Relaxed structures from a DFT study of interstitial H near the interface of pseudomorphic Si0.5Ge0.5 on Si(001)

They can include metastable forms and reference structures, such as a clean host or a free molecule. Learned potentials proposed many of the starting structures, and made any amorphous part.

A periodic cell (Ge120HSi360, charge +1), relaxed in HSE06:
481
Lattice="12.174 12.174 0 -12.174 12.174 0 0 0 33.1968" pbc="T T T"
Si -0.583 1.819 0.678
Ge -1.831 5.473 0.67
Ge 1.832 6.67 0.72
Si -6.711 7.97 0.691
Si 5.462 7.969 0.692
Ge -3.06 9.165 0.706
Ge 9.114 9.165 0.706
Ge 0.627 10.312 0.705
Si -7.907 11.575 0.729
Si 4.266 11.574 0.73
Ge -4.268 12.772 0.694
Ge 7.907 12.772 0.694
Si -0.584 13.993 0.678
Si -9.131 15.196 0.735
Si 3.043 15.197 0.736
Si -5.505 16.442 0.675
Si 6.671 16.442 0.674
Ge -1.832 17.647 0.671
Ge 1.832 18.845 0.72
Ge 0.627 22.486 0.704
Ge 0.024 0.022 2.114
Ge -1.178 3.629 2.101
Si 2.412 4.815 2.114
Ge -6.102 6.113 2.053
Ge 6.071 6.113 2.054
Ge -2.389 7.319 2.133
Si 1.227 8.497 2.127
Si -7.282 9.767 2.098
Si 4.892 9.766 2.098
Si -3.698 10.964 2.129
Si 8.476 10.964 2.129
Ge 0.024 12.197 2.115
Si -8.523 13.382 2.114
Si 3.651 13.383 2.114
Ge -4.928 14.629 2.111
Ge 7.247 14.629 2.111
Ge -1.179 15.803 2.102
Si 2.412 16.99 2.114
Ge -2.389 19.493 2.133
Si 1.227 20.671 2.127
Si 0.626 4.259 3.522
Ge 4.227 5.476 3.501
Ge -4.278 6.733 3.528
Si -0.537 7.88 3.52
Ge -9.118 9.153 3.51
Ge 3.056 9.152 3.51
Si -5.495 10.366 3.512
Si 6.679 10.366 3.512
Ge -1.859 11.558 3.51
Ge 10.315 11.558 3.51
Si -10.31 12.791 3.516
Si 1.863 12.791 3.516
Si -6.733 13.965 3.519
Si 5.441 13.965 3.519
Ge -3.05 15.218 3.524
Ge 9.125 15.218 3.523
Si 0.625 16.433 3.522
Ge 4.228 17.65 3.5
Ge -4.278 18.906 3.529
Si -0.537 20.054 3.52
Ge 1.222 2.429 4.944
Si 0.024 6.065 4.887
Si 3.645 7.307 4.9
Si -4.892 8.567 4.895
Si 7.282 8.567 4.896
Ge -1.182 9.701 4.906
Si -9.708 11.008 4.904
Si 2.466 11.008 4.904
Si -6.096 12.173 4.899
Si 6.078 12.173 4.899
Ge 1.222 14.603 4.944
Ge -7.315 15.793 4.944
Ge 4.86 15.793 4.943
Si 0.024 18.239 4.887
Si 3.645 19.481 4.9
Ge -1.182 21.875 4.906
Ge -3.68 4.875 4.965
Ge -2.453 13.387 4.993
Ge 9.721 13.388 4.993
Ge -3.68 17.049 4.966
Ge -1.78 5.479 6.346
Ge 1.842 6.661 6.312
Ge -6.702 7.905 6.289
Ge 5.472 7.905 6.289
Ge -3.055 9.091 6.321
Ge 0.644 10.424 6.334
Si -7.909 11.6 6.275
Si 4.265 11.6 6.275
Si -4.331 12.792 6.327
Si 7.844 12.792 6.327
Ge -1.78 17.652 6.346
Ge 1.843 18.835 6.311
Ge -3.054 21.264 6.321
Ge 0.644 22.597 6.333
Si -0.6 1.817 6.376
Si 3.035 3.057 6.366
Si -0.6 13.99 6.375
Si 3.035 15.231 6.365
Si -5.491 16.392 6.354
Si 6.684 16.393 6.353
Si -1.182 3.627 7.723
Si 2.463 4.851 7.746
Ge 1.2 8.526 7.734
Ge -7.324 9.781 7.697
Ge 4.85 9.78 7.697
Ge -3.625 10.99 7.72
Ge 8.549 10.99 7.72
Ge -8.518 13.39 7.743
Ge 3.656 13.391 7.743
Si -4.915 14.588 7.715
Si 7.259 14.589 7.714
Si -1.182 15.8 7.723
Si 2.464 17.025 7.745
Ge 6.082 18.225 7.75
Ge 1.202 20.699 7.734
Si 0.006 0.041 7.783
Si -2.456 7.279 7.756
Si 0.006 12.216 7.784
Ge -6.094 18.225 7.751
Si -2.456 19.453 7.755
Si 4.244 5.442 9.15
Si -4.254 6.694 9.121
Ge -5.475 10.371 9.148
Ge 6.699 10.371 9.146
Si -1.794 11.549 9.138
Si 10.381 11.549 9.137
Si -6.691 14.04 9.144
Si 5.483 14.042 9.143
Ge -3.046 15.187 9.072
Ge 9.127 15.19 9.073
Si 4.246 17.616 9.148
Si -4.253 18.867 9.12
Ge 0.629 4.239 9.156
Ge -0.65 7.904 9.179
Ge -9.14 9.154 9.177
Ge 3.033 9.154 9.177
Si -10.356 12.795 9.157
Si 1.818 12.797 9.158
Ge 0.631 16.411 9.154
Ge -0.648 20.077 9.179
Ge -3.659 4.87 10.513
Si -1.262 9.755 10.55
Si -9.773 11.001 10.531
Si 2.4 11.001 10.531
Ge -2.436 13.356 10.548
Ge 9.738 13.357 10.547
Si -7.343 15.813 10.532
Si 4.833 15.815 10.532
Ge -3.658 17.042 10.51
Si -1.26 21.929 10.548
Si 1.266 2.414 10.568
Si 0.036 6.078 10.559
Ge 3.659 7.263 10.577
Ge -4.86 8.498 10.562
Ge 7.313 8.498 10.559
Ge -6.065 12.239 10.575
Ge 6.109 12.24 10.572
Si 1.267 14.59 10.57
Si 0.039 18.25 10.557
Ge 3.664 19.437 10.575
Ge -1.803 5.493 11.943
Ge 0.584 10.366 11.931
Ge -7.96 11.605 11.947
Ge 4.214 11.606 11.945
Ge -5.506 16.39 11.947
Ge -1.8 17.663 11.938
Ge 0.585 22.54 11.931
Ge -0.57 1.806 11.967
Si 1.821 6.635 11.965
Si -6.682 7.883 11.966
Si 5.492 7.88 11.963
Si -3.05 9.187 11.956
Si 9.125 9.185 11.952
Si -4.237 12.794 12.008
Si 7.936 12.795 12.006
Ge -0.569 13.979 11.967
Si -9.123 15.218 11.953
Si 3.053 15.224 11.955
Ge 6.667 16.395 11.95
Si 1.827 18.806 11.96
Ge 1.215 8.485 13.333
Ge -7.286 9.728 13.335
Ge 4.885 9.726 13.329
Si 8.564 10.982 13.349
Si -8.527 13.433 13.35
Si 3.647 13.434 13.348
Ge 1.227 20.657 13.326
Ge -1.214 3.655 13.407
Si 2.43 4.84 13.353
Ge 6.057 6.071 13.403
Ge -2.483 7.344 13.361
Si -3.612 10.982 13.354
Si -0.017 12.151 13.384
Si -4.84 14.596 13.374
Si 7.335 14.598 13.372
Ge -1.214 15.827 13.406
Si 2.438 17.021 13.36
Ge 6.058 18.25 13.41
Ge -2.479 19.514 13.353
Si -0.015 24.328 13.383
Ge -10.346 12.789 14.742
Ge 1.828 12.791 14.739
Si 0.638 4.274 14.76
Si 4.21 5.434 14.778
Si -4.267 6.665 14.789
Ge -0.633 7.95 14.801
Ge 3.064 9.074 14.786
Ge -5.438 10.379 14.766
Ge 6.736 10.377 14.756
Si -1.817 11.557 14.756
Si 10.356 11.558 14.752
Ge -6.691 14.002 14.772
Ge 5.481 14.01 14.769
Si -3.073 15.236 14.775
Si 9.099 15.24 14.776
Si 0.641 16.446 14.756
Si 4.213 17.626 14.792
Si -4.262 18.828 14.777
Ge -0.621 20.113 14.786
Ge 3.066 21.248 14.79
Ge 1.221 2.466 16.191
Si -3.658 4.866 16.164
Ge 0.009 6.07 16.191
Si 3.639 7.227 16.171
Ge -4.857 8.495 16.191
Ge 7.319 8.487 16.172
Si -1.232 9.788 16.188
Ge -9.728 10.95 16.199
Ge 2.439 10.948 16.198
Si -6.089 12.176 16.194
Si 6.083 12.177 16.18
Ge -2.451 13.391 16.157
Ge 9.727 13.395 16.156
Ge 1.22 14.639 16.191
Si -7.311 15.839 16.172
Si 4.865 15.845 16.175
Si -3.658 17.035 16.162
Ge 0.016 18.241 16.188
Si 3.657 19.422 16.196
Si -1.209 21.955 16.165
Si 5.452 7.844 17.522
Si -5.481 16.432 17.529
Si 6.69 16.448 17.534
Si -2.993 21.286 17.534
Si -0.62 1.833 17.577
Si -1.854 5.458 17.559
Si 1.846 6.693 17.584
Si -6.718 7.893 17.566
Si -3.018 9.142 17.572
Si 0.579 10.354 17.573
Si -7.883 11.569 17.577
Si 4.294 11.574 17.566
Si -4.285 12.771 17.565
Si 7.879 12.781 17.554
Si -0.62 14.005 17.574
Si -9.095 15.228 17.572
Si 3.079 15.231 17.57
Si -1.848 17.622 17.552
Si 1.849 18.87 17.582
Si 0.583 22.527 17.57
Si -0.002 0.009 18.928
Si -1.228 3.654 18.93
Si 2.445 4.865 18.936
Si -6.084 6.084 18.925
Si -2.426 7.301 18.916
Si 1.21 8.525 18.921
Si -7.304 9.731 18.924
Si 4.823 9.676 18.854
Si -3.659 10.955 18.927
Si 8.583 10.955 18.866
Si -0.012 12.18 18.929
Si -8.51 13.395 18.927
Si 3.651 13.391 18.928
Si -4.878 14.61 18.909
Si 7.308 14.625 18.91
Si -1.23 15.82 18.932
Si 2.444 17.043 18.938
Si -6.088 18.236 18.918
Si -2.415 19.464 18.911
Si 1.216 20.7 18.921
Si 6.802 10.024 20.054
Si -3.052 3.055 20.287
Si 0.607 4.261 20.283
Si 4.267 5.469 20.293
Si -4.257 6.703 20.278
Si -0.606 7.903 20.287
Si -9.137 9.148 20.282
Si 3.035 9.127 20.291
Si -5.48 10.339 20.287
Si -1.834 11.565 20.288
Si 10.354 11.566 20.297
Si -10.345 12.791 20.282
Si 1.817 12.794 20.282
Si -6.691 14.004 20.288
Si 5.453 14.097 20.267
Si -3.053 15.2 20.282
Si 0.605 16.435 20.281
Si 4.258 17.683 20.291
Si -4.242 18.826 20.262
Si -0.6 20.074 20.282
H 6.302 11.267 20.906
Si 1.216 2.438 21.642
Si -3.653 4.882 21.646
Si 0.002 6.083 21.647
Si 3.647 7.297 21.642
Si -4.867 8.521 21.648
Si -1.221 9.735 21.639
Si -9.74 10.969 21.645
Si 2.423 10.966 21.635
Si -6.086 12.172 21.641
Si 9.74 13.404 21.638
Si 1.209 14.614 21.646
Si -3.646 17.02 21.647
Si 0.004 18.256 21.649
Si 3.647 19.503 21.648
Si -1.208 21.905 21.639
Si 7.333 8.437 21.678
Si -2.442 13.385 21.65
Si -7.302 15.823 21.655
Si 4.853 15.883 21.673
Si 5.987 12.486 21.874
Si -0.608 1.83 23.006
Si 3.041 3.045 23.006
Si -1.825 5.481 23.007
Si 1.824 6.695 23.008
Si -6.696 7.921 23.006
Si 5.463 7.909 23.008
Si -3.043 9.13 23.007
Si 0.602 10.349 23.003
Si -7.913 11.571 23.003
Si -4.266 12.779 23.008
Si -0.616 14.003 23.006
Si 3.027 15.233 23.011
Si -5.477 16.436 23.01
Si 6.7 16.455 23.015
Si -1.825 17.65 23.004
Si 1.826 18.877 23.007
Si -3.025 21.306 23.008
Si 0.61 22.526 23.004
Si 4.193 11.578 23.066
Si 7.966 12.817 23.067
Si -0.003 0.002 24.363
Si -1.217 3.657 24.366
Si 2.435 4.87 24.366
Si -6.089 6.101 24.375
Si 6.086 6.087 24.371
Si -2.434 7.306 24.367
Si 1.215 8.524 24.362
Si -7.305 9.746 24.363
Si 4.876 9.739 24.374
Si 8.519 10.944 24.381
Si -3.655 10.955 24.366
Si -0.008 12.177 24.364
Si -8.523 13.394 24.363
Si 3.622 13.427 24.402
Si -4.87 14.608 24.367
Si 7.306 14.645 24.399
Si -1.22 15.828 24.369
Si 2.428 17.056 24.373
Si -2.432 19.474 24.37
Si 1.215 20.701 24.365
Si -3.031 3.058 25.746
Si 0.609 4.267 25.726
Si 4.259 5.477 25.727
Si -4.258 6.701 25.73
Si -0.61 7.917 25.727
Si -9.131 9.134 25.72
Si 3.038 9.133 25.722
Si -5.481 10.349 25.725
Si 6.693 10.348 25.738
Si -1.832 11.566 25.727
Si 10.35 11.568 25.73
Si -10.349 12.787 25.721
Si 1.8 12.794 25.743
Si -6.698 14.001 25.723
Si 5.475 14.008 25.738
Si -3.045 15.216 25.727
Si 0.602 16.444 25.73
Si 4.259 17.655 25.728
Si -4.26 18.869 25.728
Si -0.609 20.092 25.729
Si 1.218 2.44 27.081
Si -3.651 4.88 27.098
Si -0.001 6.092 27.086
Si 3.648 7.305 27.08
Si -4.872 8.525 27.086
Si 7.304 8.518 27.09
Si -1.221 9.743 27.087
Si -9.74 10.961 27.077
Si 2.433 10.962 27.081
Si -6.09 12.175 27.081
Si 6.084 12.178 27.089
Si -2.436 13.392 27.089
Si 9.739 13.393 27.092
Si 1.207 14.624 27.096
Si -7.303 15.825 27.084
Si 4.869 15.834 27.093
Si -3.653 17.04 27.087
Si -0.004 18.268 27.091
Si 3.647 19.482 27.081
Si -1.22 21.915 27.09
Si -0.603 1.829 28.444
Si 3.045 3.047 28.442
Si 1.825 6.702 28.445
Si -6.7 7.909 28.437
Si 5.473 7.907 28.439
Si -3.049 9.135 28.447
Si 9.126 9.134 28.45
Si 0.61 10.354 28.44
Si -7.916 11.568 28.437
Si 4.256 11.568 28.442
Si -4.267 12.783 28.442
Si 7.909 12.785 28.447
Si 3.042 15.224 28.448
Si -5.479 16.43 28.447
Si -1.83 17.653 28.448
Si 1.825 18.877 28.446
Si 0.613 22.529 28.439
Si -1.823 5.484 28.451
Si -0.613 14.005 28.451
Si 6.697 16.434 28.452
Si -1.214 3.652 29.805
Si 2.44 4.875 29.8
Si 6.079 6.082 29.801
Si -2.444 7.308 29.805
Si 1.218 8.533 29.8
Si -7.307 9.736 29.788
Si 4.867 9.735 29.79
Si -3.656 10.963 29.805
Si 8.517 10.963 29.807
Si -12.161 12.179 29.803
Si 0.012 12.18 29.803
Si -8.524 13.393 29.798
Si 3.649 13.395 29.802
Si -4.876 14.603 29.809
Si 7.298 14.605 29.811
Si -1.218 15.829 29.81
Si 2.438 17.053 29.805
Si 6.078 18.26 29.803
Si -2.446 19.478 29.804
Si 1.218 20.708 29.8
Si -0.613 7.922 31.149
Si -0.614 20.094 31.147
Si 0.621 4.255 31.158
Si 4.259 5.48 31.173
Si -4.276 6.698 31.161
Si -9.125 9.136 31.158
Si 3.049 9.135 31.159
Si -5.492 10.35 31.152
Si 6.682 10.35 31.155
Si -1.819 11.575 31.15
Si 10.356 11.575 31.15
Si -10.336 12.781 31.172
Si 1.836 12.781 31.174
Si -6.71 14.003 31.168
Si 5.464 14.003 31.17
Si -3.046 15.212 31.162
Si 9.132 15.212 31.16
Si 0.619 16.43 31.16
Si 4.259 17.656 31.175
Si -4.278 18.87 31.161
Si 1.238 2.436 32.533
Si -3.69 4.855 32.504
Si 0.006 6.092 32.485
Si 3.668 7.32 32.522
Si -4.897 8.525 32.512
Si 7.276 8.524 32.513
Si -1.219 9.749 32.498
Si -9.7 10.959 32.529
Si 2.474 10.959 32.53
Si -6.12 12.165 32.514
Si 6.054 12.165 32.515
Si -2.407 13.396 32.519
Si 9.768 13.396 32.519
Si 1.237 14.61 32.534
Si -7.33 15.821 32.538
Si 4.844 15.823 32.539
Si -3.692 17.029 32.506
Si 0.005 18.267 32.487
Si 3.668 19.496 32.523
Si -1.219 21.922 32.498
